Relaxed structures: P41212 SiO2(101) on Pnma NdBO3(100)

1 cell of SiO2(101) on 1 of NdBO3(100), with [010] along [010]; the film is strained by +1.7% and −4.5% in the plane and −1.1% along its normal. The learned potential PET-MAD placed the film on the substrate, for up to three pairs of terminations. DFT then relaxed up to 6 Å on each side of the interface, with the rest of the substrate held and the rest of the film rigid, and the same atoms of each slab alone.

The interface (14 B, 14 Nd, 82 O and 20 Si atoms), relaxed in r2SCAN+rVV10:
130
Lattice="5.0397 0 0 0 8.0757 0 0 0 53.76" pbc="T T F"
O 1.264 0.639 7.007
B 1.259 1.996 6.969
O 0.088 2.725 7.085
O 2.429 2.726 7.099
Nd 3.776 0.86 7.842
Nd 1.258 4.638 7.987
O 3.781 4.637 8.836
B 3.781 6.014 8.848
O 2.596 6.688 8.782
O 4.965 6.689 8.784
O 0.075 1.45 9.88
O 2.444 1.448 9.887
B 1.26 2.129 9.855
O 1.261 3.502 9.998
Nd 1.26 7.421 10.744
Nd 3.78 3.367 10.914
O 3.781 7.54 11.691
O 2.601 5.483 11.785
O 4.958 5.48 11.785
B 3.78 6.183 11.799
B 1.26 1.918 12.842
O 1.26 0.554 12.939
O 0.076 2.615 12.867
O 2.443 2.615 12.867
Nd 1.26 4.724 13.741
Nd 3.78 0.686 13.831
O 3.78 4.592 14.633
B 3.78 5.956 14.73
O 2.596 6.653 14.706
O 4.963 6.653 14.706
O 0.076 1.423 15.714
O 2.443 1.423 15.714
B 1.26 2.12 15.69
O 1.26 3.484 15.787
Nd 1.26 7.389 16.589
Nd 3.78 3.352 16.678
O 3.78 7.522 17.481
O 2.596 5.461 17.553
O 4.963 5.461 17.553
B 3.78 6.158 17.577
B 1.26 1.918 18.538
O 1.26 0.554 18.634
O 0.076 2.615 18.562
O 2.443 2.615 18.562
Nd 1.26 4.724 19.437
Nd 3.78 0.686 19.526
O 3.78 4.592 20.328
B 3.78 5.956 20.425
O 2.596 6.653 20.401
O 4.963 6.653 20.401
O 0.066 1.446 21.371
B 1.267 2.105 21.389
O 2.426 1.375 21.469
O 1.31 3.47 21.456
Nd 3.812 3.333 22.338
Nd 1.261 7.354 22.326
O 4.882 5.343 23.251
O 3.923 7.516 23.258
B 3.775 6.155 23.394
O 2.526 5.576 23.452
O 0.325 2.552 24.014
B 1.509 1.875 24.243
O 1.455 0.518 24.411
O 2.673 2.58 24.385
Nd 1.078 4.579 25.218
Nd 4.178 0.781 25.256
O 4.862 6.547 25.822
O 3.008 5.098 26.319
B 3.682 6.234 26.409
O 0.458 2.238 26.63
O 3.134 7.389 27.149
O 0.523 4.365 28.043
Si 0.747 2.738 28.106
O 2.288 2.508 28.578
Si 2.752 7.075 28.712
O 1.185 6.728 28.876
Si 0.239 5.461 29.202
O 3.715 5.865 29.2
O 4.816 2.131 29.25
O 3.049 0.251 29.667
Si 3.285 1.844 29.655
O 0.6 4.837 30.647
O 3.037 2.385 31.155
Si 0.756 5.473 32.125
O 0.393 7.042 32.054
Si 2.709 1.816 32.631
O 2.286 5.309 32.594
O 1.162 1.371 32.7
Si 0.19 0.157 33.126
O 3.683 0.602 33.056
O 4.806 4.738 33.163
Si 3.272 4.567 33.634
O 2.917 3.001 33.696
O 0.55 7.674 34.602
O 3.074 5.145 35.128
O 0.399 1.742 36.033
Si 0.753 0.175 36.097
O 2.286 0.004 36.566
Si 2.709 4.586 36.604
O 1.162 4.141 36.672
O 3.683 3.373 37.029
Si 0.19 2.928 37.098
O 4.806 7.509 37.136
Si 3.272 7.338 37.606
O 2.917 5.772 37.669
O 0.55 2.368 38.575
O 3.074 7.915 39.101
O 0.399 4.512 40.006
Si 0.753 2.946 40.069
O 2.286 2.774 40.539
O 1.162 6.911 40.645
Si 2.709 7.356 40.577
O 3.683 6.143 41.001
O 4.806 2.203 41.109
Si 0.19 5.698 41.071
Si 3.268 2.038 41.589
O 2.923 0.463 41.662
O 0.625 5.147 42.504
O 3.072 2.582 43.112
Si 1.108 5.537 43.988
O 2.674 5.316 44.146
O 0.799 7.185 44.11
Si 2.959 2.205 44.679
Si 0.399 0.453 44.754
O 3.951 0.896 44.901
O 1.468 1.567 44.992
O 0.148 4.774 44.991
Si 3.619 4.994 45.506
O 3.216 3.365 45.714
O 3.455 6.08 46.582

The strained slab of P41212 SiO2(101) alone (40 O and 20 Si atoms), relaxed in r2SCAN+rVV10:
60
Lattice="5.0397 0 0 0 8.0757 0 0 0 33.6" pbc="T T F"
O 1.223 1.196 7.294
O 0.741 4.008 7.957
Si 1.249 2.417 8.241
O 4.106 5.957 8.572
O 2.802 2.769 8.736
O 1.556 6.479 8.73
Si 3.001 7.056 8.771
Si 0.5 5.231 8.938
O 3.391 0.286 9.508
O 0.272 2.125 9.587
Si 3.738 1.912 9.696
O 0.562 4.863 10.522
O 3.219 2.272 11.176
O 0.436 6.947 12.004
Si 0.781 5.373 12.053
O 2.322 5.206 12.548
Si 2.745 1.712 12.585
O 1.198 1.267 12.654
O 3.719 0.499 13.01
Si 0.226 0.054 13.08
O 4.842 4.635 13.117
O 2.953 2.898 13.65
Si 3.309 4.464 13.588
O 0.587 7.57 14.556
O 3.11 5.041 15.082
O 0.435 1.639 15.988
Si 0.789 0.072 16.051
O 2.322 7.976 16.52
O 1.198 4.038 16.626
Si 2.745 4.483 16.558
O 3.719 3.269 16.983
Si 0.226 2.824 17.052
O 4.842 7.405 17.09
O 2.953 5.668 17.623
Si 3.309 7.234 17.56
O 0.587 2.265 18.529
O 3.11 7.812 19.055
Si 0.789 2.842 20.023
O 0.435 4.409 19.96
O 2.322 2.671 20.493
Si 2.745 7.253 20.531
O 1.198 6.808 20.599
Si 0.226 5.595 21.025
O 3.719 6.04 20.955
O 4.842 2.1 21.063
Si 3.304 1.934 21.543
O 2.959 0.36 21.616
O 0.661 5.043 22.458
O 3.109 2.478 23.066
Si 1.144 5.434 23.942
O 2.71 5.213 24.1
O 0.835 7.082 24.064
Si 2.995 2.102 24.633
Si 0.435 0.35 24.708
O 3.987 0.793 24.855
O 1.504 1.464 24.946
O 0.185 4.671 24.945
Si 3.655 4.891 25.46
O 3.252 3.261 25.668
O 3.491 5.977 26.536
